Relaxed structures from a DFT study of interstitial H at the Si core of the Frank partial of vacancy type in SiC (P63mc)

They can include metastable forms and reference structures, such as a clean host or a free molecule. Learned potentials proposed many of the starting structures, and made any amorphous part.

The defect in the dipole's cell (C360HSi360, charge -1), relaxed in r2SCAN:
721
Lattice="15.9459 -19.0004 0.0069 16.0182 19.0004 0.1043 0 0 12.3107" pbc="T T T"
Si 19.474 -8.432 0.045
C 14.195 -6.487 0.046
C 21.253 -8.995 0.05
Si 24.799 -8.035 0.067
C 19.481 -6.545 0.062
Si 15.981 -5.928 0.059
Si 21.237 -5.861 0.066
C 16.028 -4.059 0.087
C 21.252 -3.999 0.079
C 10.707 -3.709 0.061
Si 17.793 -3.436 0.086
Si 12.547 -3.336 0.09
Si 22.992 -3.31 0.071
C 17.867 -1.565 0.107
Si 16.128 -0.934 0.126
Si 21.355 -0.902 0.1
C 16.108 0.93 0.141
C 21.261 0.92 0.141
Si 19.534 1.545 0.127
C 8.985 2.865 0.115
C 14.286 3.411 0.141
C 19.489 3.42 0.112
Si 10.729 3.747 0.143
Si 21.256 3.97 0.099
Si 16.026 4.057 0.123
C 10.687 5.606 0.109
Si 7.118 5.748 0.065
C 21.278 5.841 0.09
C 16.007 5.931 0.105
Si 12.456 6.377 0.108
Si 17.77 6.57 0.095
C 7.128 7.655 0.064
C 12.467 8.255 0.092
C 17.767 8.463 0.083
Si 10.66 8.685 0.085
Si 15.992 9.078 0.085
C 10.663 10.566 0.07
C 12.686 -1.511 0.165
Si 10.976 -0.87 0.22
Si 14.378 1.551 0.175
C 11.036 0.919 0.277
Si 9.217 1.023 0.389
Si 6.354 0.229 1.225
C 7.998 -3.32 1.408
Si 4.458 -2.307 1.427
C 4.494 -0.358 1.355
C 16.788 -16.753 1.488
C 18.621 -14.2 1.527
C 13.239 -14.036 1.519
Si 15.034 -13.488 1.525
C 15.045 -11.568 1.548
C 9.732 -11.101 1.528
Si 13.287 -10.823 1.543
C 7.945 -8.391 1.508
Si 11.514 -8.149 1.543
C 6.165 -5.677 1.482
Si 7.97 -5.227 1.466
C 2.63 -2.903 1.459
Si 0.793 0.323 1.452
C 25.313 0.446 1.531
C 6.349 2.285 1.481
Si 2.666 2.878 1.48
Si 20.408 -13.517 1.55
C 20.403 -11.587 1.575
Si 18.609 -10.995 1.563
C 18.599 -9.095 1.579
C 13.267 -8.93 1.557
C 23.925 -8.745 1.604
Si 16.83 -8.455 1.575
Si 22.119 -8.302 1.594
C 16.844 -6.566 1.596
C 22.118 -6.436 1.604
C 11.519 -6.266 1.557
Si 18.61 -5.934 1.603
Si 13.338 -5.832 1.586
Si 23.866 -5.705 1.607
C 18.644 -4.063 1.622
C 13.396 -3.982 1.625
C 23.842 -3.888 1.611
Si 15.181 -3.417 1.63
Si 20.396 -3.401 1.62
Si 9.816 -3.012 1.603
Si 25.492 -2.964 1.609
C 29.115 -2.934 1.6
C 20.483 -1.544 1.636
Si 24.225 -1.085 1.596
Si 18.724 -0.936 1.645
C 30.904 -0.306 1.583
Si 27.21 0.522 1.575
C 27.377 2.52 1.607
Si 29.192 3.025 1.606
Si 8.036 3.308 1.628
C 22.093 3.355 1.645
Si 23.882 3.787 1.609
Si 18.634 4.056 1.645
C 8.029 5.219 1.615
C 23.936 5.64 1.616
C 18.637 5.933 1.635
Si 25.756 5.997 1.621
Si 9.776 6.1 1.64
Si 15.124 6.537 1.642
Si 20.416 6.504 1.624
C 9.797 7.983 1.626
Si 7.982 8.377 1.605
C 15.122 8.424 1.627
C 20.417 8.388 1.618
Si 23.995 8.716 1.619
Si 13.329 8.944 1.627
Si 18.656 9.075 1.619
C 13.319 10.843 1.613
C 18.642 10.974 1.608
Si 11.51 11.304 1.608
Si 22.203 11.411 1.606
Si 16.859 11.632 1.608
C 11.496 13.218 1.601
C 16.843 13.554 1.596
Si 13.218 14.091 1.599
Si 18.64 14.172 1.586
Si 14.975 16.755 1.583
C 15.272 -1.553 1.666
Si 13.546 -0.915 1.7
C 13.557 0.927 1.727
C 18.658 0.926 1.653
Si 22.184 1.495 1.705
Si 16.935 1.562 1.672
C 11.673 3.322 1.692
C 16.885 3.44 1.662
Si 13.405 3.991 1.677
C 13.369 5.843 1.65
C 9.947 -1.18 1.79
Si 11.821 1.507 1.789
C 8.76 -0.071 2.038
C 7.281 -0.563 2.609
Si 7.18 -2.513 2.902
Si 3.567 0.305 2.93
C 14.047 -16.692 3.037
Si 15.876 -16.099 3.034
Si 8.847 -7.854 3.046
C 8.832 -5.953 3.023
Si 5.313 -4.95 3.014
C 5.346 -3.005 2.975
C 1.724 -0.325 2.976
Si 24.505 1.25 3.012
C 3.589 2.237 3.009
Si 5.404 2.908 3.03
C 15.917 -14.172 3.06
Si 17.715 -13.555 3.069
Si 12.382 -13.301 3.061
C 17.719 -11.636 3.096
C 12.385 -11.385 3.079
Si 15.944 -10.968 3.091
Si 21.265 -10.883 3.122
Si 10.636 -10.575 3.07
C 15.937 -9.073 3.108
C 21.253 -8.995 3.128
C 10.6 -8.68 3.076
Si 14.179 -8.366 3.102
Si 19.474 -8.432 3.123
Si 24.799 -8.036 3.145
C 14.195 -6.487 3.123
C 19.481 -6.545 3.14
C 24.8 -6.167 3.145
Si 15.981 -5.928 3.137
Si 21.236 -5.861 3.144
Si 10.66 -5.573 3.095
Si 26.521 -5.26 3.146
C 10.707 -3.708 3.139
Si 22.99 -3.307 3.149
C 26.494 -3.333 3.146
Si 28.161 -2.328 3.138
C 23.15 -1.409 3.149
C 28.071 -0.272 3.13
Si 29.964 0.353 3.126
C 24.696 3.081 3.146
Si 26.544 3.316 3.15
C 5.385 4.872 3.081
Si 7.118 5.748 3.142
C 7.128 7.655 3.142
C 10.663 10.565 3.147
C 21.305 10.842 3.146
C 15.975 10.981 3.15
Si 14.175 11.554 3.149
Si 19.539 11.583 3.144
C 14.149 13.494 3.139
C 19.53 13.504 3.128
Si 15.93 14.188 3.133
C 15.907 16.116 3.12
Si 17.73 16.75 3.102
C 16.028 -4.058 3.165
C 21.251 -3.997 3.157
Si 17.793 -3.435 3.165
Si 12.547 -3.336 3.168
C 17.866 -1.563 3.186
C 12.687 -1.51 3.243
Si 16.127 -0.933 3.204
Si 21.342 -0.909 3.177
C 16.106 0.932 3.221
C 21.187 0.92 3.19
Si 19.475 1.552 3.186
C 8.985 2.865 3.192
C 14.285 3.411 3.219
C 19.475 3.426 3.186
Si 10.73 3.747 3.221
Si 21.236 3.994 3.167
Si 16.025 4.058 3.201
C 26.602 5.242 3.159
C 10.687 5.606 3.186
C 16.007 5.931 3.183
C 21.271 5.853 3.166
Si 23.076 6.316 3.158
Si 12.456 6.377 3.186
Si 17.77 6.57 3.174
C 23.078 8.196 3.158
C 12.468 8.255 3.17
C 17.768 8.463 3.161
Si 10.66 8.685 3.163
Si 21.322 8.949 3.156
Si 15.992 9.078 3.163
Si 10.977 -0.869 3.298
Si 14.376 1.551 3.254
C 11.037 0.919 3.354
Si 9.218 1.023 3.466
Si 6.354 0.229 4.303
C 4.494 -0.358 4.433
Si 7.97 -5.227 4.544
C 7.998 -3.32 4.486
C 2.63 -2.903 4.536
Si 4.458 -2.307 4.505
Si 0.792 0.323 4.528
C 16.788 -16.753 4.565
C 18.621 -14.2 4.604
C 13.237 -14.038 4.597
Si 15.033 -13.488 4.603
Si 20.408 -13.517 4.627
C 15.044 -11.569 4.625
C 9.728 -11.107 4.606
Si 18.609 -10.995 4.641
Si 13.286 -10.824 4.621
C 13.267 -8.93 4.634
C 7.945 -8.391 4.585
Si 11.514 -8.149 4.62
C 11.519 -6.266 4.634
C 6.165 -5.677 4.559
C 6.349 2.285 4.559
Si 2.666 2.877 4.557
C 20.403 -11.587 4.652
C 18.599 -9.095 4.656
C 23.925 -8.746 4.681
Si 16.83 -8.455 4.652
Si 22.119 -8.303 4.672
C 16.844 -6.566 4.673
C 22.117 -6.436 4.682
Si 18.61 -5.934 4.681
Si 13.339 -5.832 4.664
Si 23.865 -5.706 4.684
C 18.644 -4.062 4.7
C 13.396 -3.982 4.703
C 23.841 -3.888 4.687
Si 15.181 -3.416 4.708
Si 20.395 -3.401 4.699
Si 9.816 -3.012 4.681
Si 25.493 -2.97 4.685
C 29.114 -2.934 4.676
C 15.272 -1.552 4.745
C 20.481 -1.543 4.715
Si 24.227 -1.095 4.683
Si 18.721 -0.932 4.726
C 30.902 -0.307 4.658
C 25.256 0.476 4.659
Si 27.178 0.532 4.669
C 18.659 0.932 4.745
Si 21.913 1.555 4.741
C 27.372 2.521 4.684
Si 29.19 3.024 4.684
Si 8.036 3.308 4.706
C 16.883 3.441 4.742
C 22.062 3.372 4.718
Si 23.87 3.761 4.694
Si 18.632 4.056 4.73
C 8.029 5.219 4.693
C 23.928 5.62 4.696
C 13.369 5.843 4.728
C 18.637 5.933 4.716
Si 25.749 5.989 4.701
Si 9.776 6.099 4.718
Si 15.124 6.537 4.721
Si 20.414 6.504 4.708
C 9.797 7.983 4.703
Si 7.982 8.377 4.683
C 15.123 8.424 4.705
C 20.417 8.388 4.697
Si 23.994 8.716 4.697
Si 13.329 8.944 4.705
Si 18.656 9.075 4.698
C 13.319 10.843 4.69
C 18.642 10.974 4.686
Si 11.51 11.303 4.686
Si 22.203 11.41 4.684
Si 16.859 11.632 4.686
C 11.496 13.217 4.679
C 16.843 13.554 4.673
Si 13.218 14.091 4.677
Si 18.64 14.172 4.664
Si 14.974 16.755 4.66
Si 13.546 -0.914 4.779
C 13.557 0.928 4.806
H 23.309 1.076 4.755
Si 16.933 1.563 4.758
C 11.674 3.322 4.771
Si 13.405 3.991 4.756
C 9.947 -1.18 4.867
Si 11.821 1.507 4.867
C 8.761 -0.07 5.116
C 7.281 -0.563 5.686
Si 7.18 -2.513 5.98
Si 3.567 0.305 6.007
C 14.049 -16.692 6.113
Si 15.877 -16.099 6.111
C 15.918 -14.172 6.137
Si 17.715 -13.555 6.146
Si 12.383 -13.3 6.14
Si 10.636 -10.574 6.147
Si 8.847 -7.854 6.124
C 8.832 -5.952 6.1
Si 5.313 -4.95 6.091
C 5.346 -3.005 6.053
C 1.724 -0.325 6.053
C 3.589 2.237 6.086
Si 5.404 2.908 6.107
C 17.72 -11.636 6.173
C 12.385 -11.384 6.156
Si 15.944 -10.968 6.168
Si 21.265 -10.883 6.199
C 15.937 -9.072 6.185
C 21.253 -8.995 6.206
C 10.601 -8.68 6.152
Si 14.179 -8.365 6.179
Si 19.474 -8.432 6.201
Si 24.799 -8.036 6.222
C 14.195 -6.487 6.2
C 19.481 -6.545 6.217
C 24.8 -6.167 6.222
Si 15.982 -5.928 6.214
Si 21.236 -5.861 6.222
Si 10.66 -5.573 6.172
Si 26.521 -5.259 6.225
C 16.028 -4.058 6.242
C 21.252 -3.997 6.234
C 10.707 -3.708 6.216
Si 17.793 -3.435 6.243
Si 12.547 -3.336 6.246
Si 22.991 -3.306 6.227
C 26.494 -3.331 6.223
Si 28.163 -2.328 6.215
C 23.153 -1.41 6.227
C 28.077 -0.271 6.206
Si 29.967 0.353 6.2
C 24.7 3.082 6.23
Si 26.547 3.318 6.227
C 5.385 4.872 6.159
C 26.604 5.244 6.239
Si 7.118 5.748 6.22
Si 23.077 6.317 6.238
C 7.128 7.655 6.219
C 23.078 8.196 6.235
C 12.468 8.255 6.247
C 17.768 8.463 6.24
Si 10.66 8.685 6.24
Si 21.323 8.949 6.235
Si 15.992 9.078 6.241
C 10.663 10.566 6.225
C 21.305 10.843 6.224
C 15.975 10.981 6.228
Si 14.175 11.554 6.227
Si 19.539 11.583 6.222
C 14.149 13.494 6.216
C 19.529 13.505 6.205
Si 15.93 14.188 6.21
C 15.907 16.116 6.197
Si 17.73 16.75 6.179
C 17.866 -1.563 6.266
C 12.687 -1.51 6.321
Si 16.127 -0.933 6.284
Si 21.346 -0.906 6.252
C 16.107 0.932 6.305
C 21.204 0.922 6.3
Si 24.538 1.245 6.306
Si 14.377 1.551 6.334
Si 19.487 1.551 6.3
C 8.985 2.865 6.27
C 14.286 3.411 6.298
C 19.478 3.425 6.272
Si 10.73 3.747 6.299
Si 21.24 3.99 6.273
Si 16.026 4.057 6.282
C 10.687 5.606 6.264
C 16.007 5.931 6.262
C 21.273 5.851 6.25
Si 12.456 6.377 6.264
Si 17.77 6.57 6.255
Si 10.977 -0.869 6.376
C 11.037 0.919 6.433
Si 9.218 1.023 6.544
Si 6.354 0.229 7.38
C 4.494 -0.358 7.51
C 16.789 -16.753 7.643
C 6.165 -5.677 7.637
Si 7.97 -5.227 7.621
C 7.998 -3.32 7.563
C 2.63 -2.903 7.614
Si 4.457 -2.307 7.582
Si 0.793 0.323 7.605
C 6.349 2.285 7.636
Si 2.666 2.878 7.635
C 18.621 -14.199 7.681
C 13.241 -14.034 7.674
Si 15.035 -13.487 7.68
Si 20.408 -13.517 7.705
C 15.046 -11.568 7.703
C 20.403 -11.587 7.73
C 9.733 -11.1 7.684
Si 18.609 -10.994 7.718
Si 13.288 -10.822 7.698
C 18.599 -9.095 7.734
C 13.267 -8.929 7.711
Si 16.83 -8.455 7.73
C 7.945 -8.39 7.663
Si 22.119 -8.302 7.749
Si 11.514 -8.149 7.697
C 11.519 -6.266 7.711
Si 13.339 -5.832 7.741
C 30.906 -0.306 7.734
Si 18.64 14.172 7.741
Si 14.976 16.756 7.737
C 23.925 -8.745 7.759
C 16.844 -6.566 7.751
C 22.118 -6.436 7.759
Si 18.61 -5.934 7.758
Si 23.866 -5.704 7.761
C 18.645 -4.062 7.778
C 13.396 -3.982 7.781
C 23.843 -3.887 7.764
Si 15.181 -3.417 7.787
Si 20.397 -3.4 7.777
Si 9.816 -3.012 7.759
Si 25.492 -2.962 7.763
C 29.116 -2.934 7.753
C 15.272 -1.553 7.824
C 20.486 -1.542 7.792
Si 24.227 -1.078 7.769
Si 18.727 -0.936 7.806
C 25.341 0.44 7.784
Si 27.224 0.522 7.763
C 18.663 0.926 7.833
Si 22.215 1.486 7.809
Si 16.939 1.562 7.841
C 27.382 2.523 7.762
Si 29.195 3.027 7.762
Si 8.036 3.308 7.784
C 11.674 3.322 7.849
C 16.886 3.44 7.822
C 22.099 3.351 7.794
Si 23.886 3.789 7.779
Si 13.405 3.991 7.834
Si 18.636 4.055 7.813
C 8.029 5.219 7.771
C 23.938 5.642 7.774
C 13.369 5.843 7.806
C 18.638 5.932 7.795
Si 25.758 5.999 7.781
Si 9.776 6.1 7.796
Si 15.124 6.537 7.799
Si 20.416 6.503 7.79
C 9.797 7.983 7.781
Si 7.982 8.377 7.761
C 15.122 8.424 7.783
C 20.418 8.388 7.776
Si 23.995 8.717 7.775
Si 13.329 8.944 7.783
Si 18.656 9.074 7.777
C 13.319 10.843 7.768
C 18.642 10.974 7.764
Si 11.51 11.304 7.763
Si 22.203 11.411 7.761
Si 16.859 11.632 7.764
C 11.497 13.218 7.757
C 16.843 13.554 7.751
Si 13.218 14.091 7.754
C 9.946 -1.18 7.945
Si 13.546 -0.915 7.857
C 13.558 0.927 7.886
Si 11.821 1.507 7.946
C 8.76 -0.071 8.193
C 7.281 -0.563 8.764
C 5.346 -3.005 9.13
Si 7.18 -2.513 9.057
C 1.725 -0.325 9.13
Si 3.567 0.305 9.085
C 14.053 -16.691 9.191
Si 15.879 -16.097 9.189
C 15.919 -14.17 9.215
Si 17.716 -13.555 9.224
Si 12.388 -13.295 9.217
C 12.389 -11.38 9.234
Si 15.945 -10.968 9.246
Si 10.639 -10.571 9.225
C 10.601 -8.678 9.231
Si 8.847 -7.853 9.201
C 8.832 -5.952 9.178
Si 10.66 -5.573 9.25
Si 5.313 -4.95 9.169
C 3.589 2.237 9.164
Si 5.404 2.908 9.185
C 5.385 4.872 9.236
C 17.72 -11.635 9.251
Si 21.265 -10.883 9.277
C 15.937 -9.072 9.263
C 21.253 -8.995 9.283
Si 14.179 -8.365 9.257
Si 19.474 -8.432 9.278
Si 24.799 -8.035 9.3
C 14.195 -6.487 9.278
C 19.481 -6.545 9.295
C 24.801 -6.166 9.3
Si 15.982 -5.928 9.292
Si 21.236 -5.861 9.3
Si 26.521 -5.255 9.302
C 16.029 -4.059 9.32
C 21.252 -3.998 9.312
C 10.707 -3.709 9.294
Si 17.794 -3.436 9.321
Si 12.547 -3.336 9.324
Si 22.992 -3.309 9.305
C 26.495 -3.328 9.301
Si 28.169 -2.327 9.294
C 17.868 -1.565 9.344
C 23.155 -1.421 9.306
Si 21.356 -0.901 9.331
C 28.108 -0.272 9.29
Si 29.979 0.353 9.282
Si 24.484 1.257 9.293
C 8.985 2.865 9.347
C 24.723 3.101 9.305
Si 26.553 3.324 9.306
C 19.491 3.419 9.346
Si 21.259 3.966 9.338
C 26.613 5.253 9.316
C 10.686 5.606 9.342
Si 7.118 5.748 9.297
C 21.279 5.839 9.325
C 16.007 5.931 9.34
Si 23.078 6.32 9.315
Si 12.456 6.377 9.342
Si 17.77 6.57 9.332
C 7.128 7.655 9.297
C 23.078 8.2 9.313
C 12.467 8.255 9.325
C 17.767 8.463 9.318
Si 10.66 8.685 9.318
Si 21.323 8.951 9.313
Si 15.992 9.078 9.319
C 10.663 10.566 9.303
C 21.305 10.844 9.302
C 15.975 10.981 9.305
Si 14.175 11.555 9.304
Si 19.54 11.584 9.3
C 14.149 13.494 9.294
C 19.529 13.505 9.283
Si 15.93 14.188 9.288
C 15.908 16.116 9.275
Si 17.73 16.75 9.257
C 12.686 -1.511 9.398
Si 16.129 -0.934 9.362
C 16.11 0.93 9.384
C 21.262 0.919 9.354
Si 19.537 1.544 9.359
Si 14.379 1.55 9.413
C 14.287 3.411 9.376
Si 10.729 3.747 9.376
Si 16.027 4.057 9.36
Si 10.976 -0.87 9.453
C 11.035 0.919 9.51
Si 9.217 1.023 9.621
Si 6.353 0.229 10.458
C 7.998 -3.32 10.641
C 4.494 -0.358 10.588
C 16.79 -16.752 10.721
C 7.946 -8.389 10.741
C 6.165 -5.677 10.715
Si 7.97 -5.227 10.699
C 2.63 -2.903 10.692
Si 4.457 -2.307 10.66
Si 0.796 0.323 10.684
C 6.349 2.285 10.714
Si 2.667 2.878 10.713
C 18.621 -14.199 10.759
C 13.242 -14.033 10.752
Si 15.036 -13.486 10.758
Si 20.408 -13.517 10.783
C 15.046 -11.567 10.781
C 20.403 -11.587 10.807
C 9.734 -11.098 10.761
Si 18.609 -10.994 10.796
Si 13.289 -10.821 10.776
C 18.599 -9.095 10.812
C 13.267 -8.928 10.79
C 23.925 -8.745 10.837
Si 16.83 -8.455 10.808
Si 22.119 -8.302 10.827
Si 11.514 -8.148 10.775
C 16.844 -6.566 10.828
C 22.118 -6.436 10.837
C 11.519 -6.265 10.789
Si 18.611 -5.934 10.836
Si 13.339 -5.832 10.819
Si 23.866 -5.704 10.839
C 23.845 -3.888 10.843
Si 9.816 -3.012 10.836
Si 25.493 -2.959 10.841
C 29.118 -2.935 10.832
Si 24.23 -1.074 10.836
C 30.913 -0.306 10.815
C 25.327 0.452 10.804
Si 27.216 0.526 10.821
C 27.384 2.525 10.84
Si 29.196 3.028 10.839
Si 23.892 3.79 10.846
C 8.029 5.219 10.848
Si 7.983 8.377 10.838
C 13.319 10.843 10.846
C 18.643 10.974 10.841
Si 11.51 11.305 10.841
Si 22.203 11.412 10.839
Si 16.859 11.632 10.841
C 11.497 13.219 10.834
C 16.843 13.555 10.829
Si 13.219 14.091 10.832
Si 18.64 14.172 10.819
Si 14.978 16.756 10.816
C 18.646 -4.063 10.855
C 13.395 -3.983 10.858
Si 15.18 -3.417 10.864
Si 20.398 -3.399 10.854
C 15.271 -1.554 10.9
C 20.489 -1.542 10.87
Si 13.545 -0.915 10.934
Si 18.733 -0.934 10.881
C 18.686 0.928 10.899
Si 22.219 1.48 10.912
Si 16.953 1.562 10.913
Si 8.035 3.308 10.861
C 11.673 3.322 10.926
C 22.106 3.346 10.875
C 16.891 3.439 10.897
Si 13.404 3.991 10.911
Si 18.643 4.05 10.884
C 23.939 5.644 10.85
C 13.368 5.843 10.883
C 18.64 5.929 10.87
Si 25.76 6 10.856
Si 9.776 6.1 10.873
Si 15.123 6.538 10.876
Si 20.419 6.498 10.862
C 9.797 7.983 10.859
C 15.122 8.424 10.861
C 20.418 8.385 10.852
Si 23.996 8.718 10.852
Si 13.328 8.944 10.861
Si 18.657 9.074 10.853
C 9.946 -1.18 11.023
C 13.555 0.926 10.961
Si 11.82 1.507 11.022
C 8.76 -0.071 11.271
C 7.281 -0.563 11.842
Si 7.18 -2.513 12.135
Si 5.313 -4.95 12.247
C 5.346 -3.005 12.208
C 1.725 -0.325 12.21
Si 3.567 0.305 12.163
C 3.589 2.237 12.242
C 14.052 -16.691 12.27
Si 15.878 -16.098 12.267
C 15.919 -14.171 12.293
Si 17.715 -13.555 12.302
Si 12.387 -13.297 12.294
C 17.72 -11.635 12.329
C 12.388 -11.381 12.311
Si 15.945 -10.968 12.324
Si 10.639 -10.571 12.303
C 15.937 -9.072 12.341
C 10.601 -8.678 12.309
Si 14.178 -8.365 12.335
Si 8.847 -7.853 12.279
C 8.832 -5.952 12.256
Si 10.66 -5.573 12.328
Si 24.486 1.257 12.289
Si 5.404 2.908 12.263
C 5.385 4.872 12.314
Si 17.73 16.75 12.335
Si 21.265 -10.883 12.354
C 24.801 -6.166 12.378
Si 26.521 -5.256 12.38
C 26.495 -3.329 12.379
Si 28.167 -2.327 12.37
C 23.155 -1.421 12.38
C 28.099 -0.272 12.358
Si 29.975 0.353 12.357
C 24.716 3.097 12.381
Si 26.551 3.321 12.382
C 26.61 5.251 12.393
Si 23.078 6.32 12.39
C 23.078 8.199 12.39
Si 21.323 8.951 12.388
C 21.305 10.844 12.379
C 15.975 10.981 12.383
Si 14.175 11.554 12.382
Si 19.54 11.584 12.377
C 14.149 13.494 12.372
C 19.529 13.505 12.361
Si 15.93 14.188 12.366
C 15.908 16.116 12.354
